Relaxed crystal structures

La11TcTe11S6I (Cm), relaxed in r2SCANh:
{"group": "Cm", "cell": {"a": 17.407, "b": 13.463, "c": 8.338, "beta": 91.17}, "sites": [["Tc", "2a", 0.3204, 0, 0.0972], ["La", "4b", 0.3289, 0.3228, 0.0802], ["La", "2a", 0.0548, 0, 0.0004], ["La", "4b", 0.0544, 0.3331, 0.0077], ["La", "2a", 0.948, 0, 0.495], ["La", "4b", 0.9462, 0.3372, 0.4885], ["La", "2a", 0.6829, 0, 0.5898], ["La", "4b", 0.6774, 0.332, 0.5877], ["Te", "2a", 0.2947, 0, 0.4229], ["Te", "4b", 0.3023, 0.3308, 0.4629], ["Te", "2a", 0.7009, 0, 0.9767], ["Te", "4b", 0.207, 0.1531, 0.9729], ["I", "2a", 0.4266, 0, 0.8091], ["Te", "4b", 0.4498, 0.3309, 0.8017], ["Te", "2a", 0.5574, 0, 0.3087], ["Te", "4b", 0.5488, 0.3288, 0.3022], ["S", "2a", 0.0946, 0, 0.6605], ["S", "4b", 0.0929, 0.3383, 0.6715], ["S", "2a", 0.9056, 0, 0.1583], ["S", "4b", 0.4032, 0.1433, 0.1532]]}

La11TcTe12S6 (Cm), relaxed in r2SCANh:
{"group": "Cm", "cell": {"a": 17.536, "b": 13.495, "c": 8.32, "beta": 91.51}, "sites": [["Tc", "2a", 0.3179, 0, 0.0723], ["La", "4b", 0.329, 0.3236, 0.0817], ["La", "2a", 0.053, 0, -0.0018], ["La", "4b", 0.0496, 0.3401, 0.0009], ["La", "2a", 0.9477, 0, 0.4923], ["La", "4b", 0.9481, 0.34, 0.5004], ["La", "2a", 0.6822, 0, 0.5924], ["La", "4b", 0.6785, 0.3355, 0.5771], ["Te", "2a", 0.2982, 0, 0.449], ["Te", "4b", 0.303, 0.3311, 0.4634], ["Te", "2a", 0.7014, 0, 0.9798], ["Te", "4b", 0.2102, 0.1479, 0.9689], ["Te", "2a", 0.4412, 0, 0.8037], ["Te", "4b", 0.45, 0.331, 0.8038], ["Te", "2a", 0.5571, 0, 0.312], ["Te", "4b", 0.547, 0.3266, 0.2972], ["S", "2a", 0.0931, 0, 0.6576], ["S", "4b", 0.0983, 0.3327, 0.6724], ["S", "2a", 0.9057, 0, 0.156], ["S", "4b", 0.4003, 0.1412, 0.1553]]}

La2Te2S (Cmc21), relaxed in r2SCANh:
{"group": "Cmc2_1", "cell": {"a": 4.555, "b": 17.834, "c": 8.289}, "sites": [["La", "4a", 0, 0.0509, 0], ["La", "4a", 0, 0.3232, 0.0795], ["Te", "4a", 0, 0.302, 0.4703], ["Te", "4a", 0, 0.4496, 0.8051], ["S", "4a", 0, 0.0951, 0.6621]]}
